Relaxed structures: Pbcn W2C(010) on Cmc21 MoP2(010)

2 cells of W2C(010) on 3 of MoP2(010), with [001] along [001]; the film is strained by +0.6% and −3.9% in the plane and +1.4% along its normal. The learned potential PET-MAD placed the film on the substrate, for up to three pairs of terminations. DFT then relaxed up to 6 Å on each side of the interface, with the rest of the substrate held and the rest of the film rigid, and the same atoms of each slab alone.

The interface (16 C, 18 Mo, 36 P and 32 W atoms), relaxed in r2SCAN+rVV10:
102
Lattice="0 4.9901 0 -9.467 0 0 0 0 43.2" pbc="T T F"
P -7.896 3.589 7.452
P -4.74 3.589 7.452
P -1.584 3.589 7.452
Mo -6.314 4.972 8.804
Mo -3.158 4.972 8.804
Mo -0.003 4.972 8.804
P -7.892 1.905 8.854
P -4.737 1.905 8.854
P -1.581 1.905 8.854
P -7.893 4.399 10.537
P -4.737 4.399 10.537
P -1.581 4.399 10.537
Mo -6.316 2.489 10.768
Mo -3.16 2.489 10.768
Mo -0.005 2.489 10.768
P -7.896 1.008 11.973
P -4.74 1.008 11.973
P -1.584 1.008 11.973
P -6.311 3.476 13.065
P -3.156 3.476 13.065
P 0 3.476 13.065
Mo -7.889 0 14.264
Mo -4.734 0 14.264
Mo -1.578 0 14.264
P -6.311 1.903 14.534
P -3.156 1.903 14.534
P 0 1.903 14.534
P -6.311 4.398 16.083
P -3.156 4.398 16.083
P 0 4.398 16.083
Mo -7.889 2.495 16.353
Mo -4.734 2.495 16.353
Mo -1.578 2.495 16.353
P -6.311 0.981 17.551
P -3.156 0.981 17.551
P 0 0.981 17.551
P -4.738 3.507 18.624
P -1.568 3.492 18.646
P -7.903 3.475 18.662
Mo -3.154 0.007 19.853
Mo -9.461 4.987 19.892
Mo -6.328 4.984 19.852
P -4.747 1.897 20.041
P -1.55 1.902 20.105
P -7.924 1.921 20.165
P -4.794 4.368 21.645
P -1.557 4.343 21.657
P -7.854 4.351 21.721
Mo -3.175 2.498 21.769
Mo -6.276 2.461 21.888
Mo -0.054 2.467 22.014
P -4.562 0.996 23.046
P -2.014 0.905 23.076
P -7.811 1.043 23.141
C -9.354 3.38 24.728
C -4.621 3.375 24.806
W -5.908 1.839 24.961
W -1.093 1.834 25.037
W -3.389 4.918 25.033
W -8.123 4.905 25.181
C -4.658 0.881 26.341
C -9.402 0.883 26.425
W -3.401 2.534 26.409
W -5.863 4.192 26.428
W -1.13 4.182 26.439
W -8.143 2.538 26.457
W -8.225 0.062 28.026
W -3.491 0.062 27.989
W -5.77 1.689 27.992
W -1.042 1.698 28.024
C -6.989 3.37 28.005
C -2.276 3.368 27.993
C -6.99 0.883 29.491
C -2.277 0.876 29.492
W -8.214 2.555 29.528
W -3.493 2.555 29.509
W -5.776 4.191 29.518
W -1.058 4.185 29.525
W -8.14 0.06 31.06
W -3.407 0.06 31.06
W -5.856 1.696 31.058
W -1.123 1.696 31.058
C -9.366 3.374 31.082
C -4.633 3.374 31.082
C -9.365 0.878 32.562
C -4.632 0.878 32.562
W -8.142 2.564 32.575
W -3.409 2.564 32.575
W -5.857 4.183 32.576
W -1.123 4.183 32.576
W -8.259 0.036 34.16
W -3.525 0.036 34.16
W -5.742 1.719 34.158
W -1.008 1.719 34.158
C -7.001 3.371 34.186
C -2.267 3.371 34.186
W -8.289 2.402 35.431
W -3.555 2.402 35.431
W -5.721 4.345 35.434
W -0.987 4.345 35.434
C -7 0.881 35.81
C -2.267 0.881 35.81

The strained slab of Pbcn W2C(010) alone (16 C and 32 W atoms), relaxed in r2SCAN+rVV10:
48
Lattice="0 4.9901 0 -9.467 0 0 0 0 25.6" pbc="T T F"
C -9.399 3.354 7.292
C -4.666 3.354 7.293
W -5.934 1.823 7.657
W -1.2 1.823 7.657
W -8.131 4.884 7.658
W -3.397 4.884 7.657
C -9.399 0.859 8.911
C -4.665 0.859 8.91
W -8.141 2.515 8.912
W -3.407 2.515 8.912
W -5.923 4.193 8.912
W -1.19 4.193 8.912
W -8.271 0.048 10.526
W -3.538 0.048 10.526
W -5.793 1.67 10.526
W -1.059 1.67 10.526
C -7.032 3.354 10.503
C -2.299 3.354 10.503
C -7.032 0.859 12.005
C -2.299 0.859 12.005
W -8.247 2.544 12.043
W -3.513 2.544 12.043
W -5.817 4.164 12.043
W -1.084 4.164 12.043
W -8.173 0.041 13.575
W -3.44 0.041 13.575
W -5.889 1.676 13.574
W -1.156 1.676 13.574
C -9.399 3.354 13.597
C -4.666 3.354 13.597
C -9.398 0.858 15.078
C -4.665 0.858 15.078
W -8.175 2.544 15.091
W -3.442 2.544 15.091
W -5.89 4.163 15.091
W -1.156 4.163 15.091
W -8.292 0.016 16.676
W -3.558 0.016 16.676
W -5.774 1.699 16.673
W -1.041 1.699 16.673
C -7.034 3.351 16.701
C -2.3 3.351 16.701
W -8.322 2.383 17.947
W -3.588 2.383 17.947
W -5.754 4.325 17.95
W -1.02 4.325 17.95
C -7.033 0.862 18.326
C -2.3 0.862 18.326

The interface (16 C, 18 Mo, 36 P and 32 W atoms), relaxed in r2SCAN+rVV10:
102
Lattice="0 4.9901 0 -9.467 0 0 0 0 43.2" pbc="T T F"
P -7.896 3.589 7.439
P -4.74 3.589 7.439
P -1.584 3.589 7.439
P -7.892 1.905 8.84
P -4.737 1.905 8.84
P -1.581 1.905 8.84
Mo -6.314 4.972 8.791
Mo -3.158 4.972 8.791
Mo -0.003 4.972 8.791
P -7.893 4.399 10.523
P -4.737 4.399 10.523
P -1.581 4.399 10.523
Mo -6.316 2.489 10.755
Mo -3.16 2.489 10.755
Mo -0.005 2.489 10.755
P -7.896 1.008 11.96
P -4.74 1.008 11.96
P -1.584 1.008 11.96
P -6.311 3.476 13.052
P -3.156 3.476 13.052
P 0 3.476 13.052
Mo -7.889 0 14.251
Mo -4.734 0 14.251
Mo -1.578 0 14.251
P -6.311 1.903 14.521
P -3.156 1.903 14.521
P 0 1.903 14.521
P -6.311 4.398 16.069
P -3.156 4.398 16.069
P 0 4.398 16.069
Mo -7.889 2.495 16.34
Mo -4.734 2.495 16.34
Mo -1.578 2.495 16.34
P -6.311 0.981 17.538
P -3.156 0.981 17.538
P 0 0.981 17.538
P -4.762 3.497 18.636
P -1.581 3.516 18.608
P -7.886 3.488 18.656
Mo -9.459 0.011 19.837
Mo -3.174 0.011 19.822
Mo -6.337 0.016 19.888
P -1.586 1.903 20.022
P -4.794 1.915 20.106
P -7.866 1.941 20.162
P -4.768 4.343 21.633
P -1.546 4.348 21.591
P -7.954 4.38 21.746
Mo -3.163 2.502 21.752
Mo -0.052 2.476 21.881
Mo -6.314 2.518 22.026
P -1.81 0.945 22.991
P -4.276 0.869 23.061
P -7.986 1.092 23.151
C -6.448 3.166 24.726
C -1.744 3.213 24.774
W -0.477 1.667 24.853
W -2.865 4.835 24.935
W -5.434 1.494 24.987
W -7.542 4.783 25.054
C -8.868 0.717 26.408
C -4.103 0.675 26.396
W -2.864 2.347 26.429
W -5.284 3.964 26.411
W -0.575 4.043 26.402
W -7.636 2.366 26.472
W -0.59 1.537 27.94
C -8.847 3.207 27.949
C -4.082 3.174 27.941
W -2.87 4.848 27.93
W -7.616 4.873 27.937
W -5.295 1.503 27.951
C -6.463 0.695 29.513
C -1.73 0.696 29.512
W -7.673 2.361 29.482
W -2.944 2.354 29.49
W -5.256 4.018 29.471
W -0.515 4.032 29.487
W -5.242 1.52 31.026
W -0.508 1.52 31.026
C -6.463 3.192 30.985
C -1.729 3.192 30.985
W -7.684 4.863 31.026
W -2.95 4.863 31.026
W -7.614 2.372 32.55
W -2.88 2.372 32.55
W -5.311 4.014 32.548
W -0.578 4.014 32.548
C -8.83 0.699 32.574
C -4.096 0.699 32.574
W -5.312 1.523 34.089
W -0.579 1.523 34.089
C -8.83 3.193 34.089
C -4.096 3.193 34.089
W -7.611 4.859 34.086
W -2.877 4.859 34.086
W -7.491 2.349 35.477
W -2.757 2.349 35.477
W -5.438 4.032 35.474
W -0.705 4.032 35.474
C -6.465 0.696 35.771
C -1.731 0.696 35.771

The strained slab of Pbcn W2C(010) alone (16 C and 32 W atoms), relaxed in r2SCAN+rVV10:
48
Lattice="0 4.9901 0 -9.467 0 0 0 0 25.6" pbc="T T F"
C -6.508 3.241 7.243
C -1.774 3.242 7.243
W -5.509 1.573 7.546
W -0.776 1.573 7.546
W -7.502 4.913 7.546
W -2.769 4.913 7.546
C -8.872 0.748 8.906
C -4.139 0.748 8.906
W -7.638 2.405 9.001
W -2.904 2.405 9.001
W -5.374 4.081 8.999
W -0.641 4.081 8.999
W -5.354 1.577 10.474
W -0.62 1.577 10.474
C -8.873 3.243 10.482
C -4.14 3.243 10.482
W -7.659 4.91 10.474
W -2.925 4.909 10.474
W -7.717 2.413 12.028
W -2.983 2.413 12.028
W -5.295 4.073 12.028
W -0.561 4.073 12.028
C -6.506 0.748 12.055
C -1.773 0.748 12.055
C -6.506 3.244 13.534
C -1.773 3.244 13.534
W -5.285 1.572 13.575
W -0.552 1.572 13.575
W -7.727 4.914 13.575
W -2.994 4.914 13.575
C -8.873 0.75 15.124
C -4.14 0.75 15.124
W -7.657 2.423 15.1
W -2.924 2.423 15.1
W -5.355 4.065 15.098
W -0.621 4.065 15.098
W -5.356 1.574 16.639
W -0.623 1.574 16.639
C -8.873 3.244 16.639
C -4.14 3.244 16.639
W -7.654 4.91 16.636
W -2.921 4.91 16.636
W -7.535 2.4 18.026
W -2.801 2.4 18.026
W -5.482 4.084 18.024
W -0.748 4.084 18.024
C -6.508 0.748 18.321
C -1.774 0.748 18.321
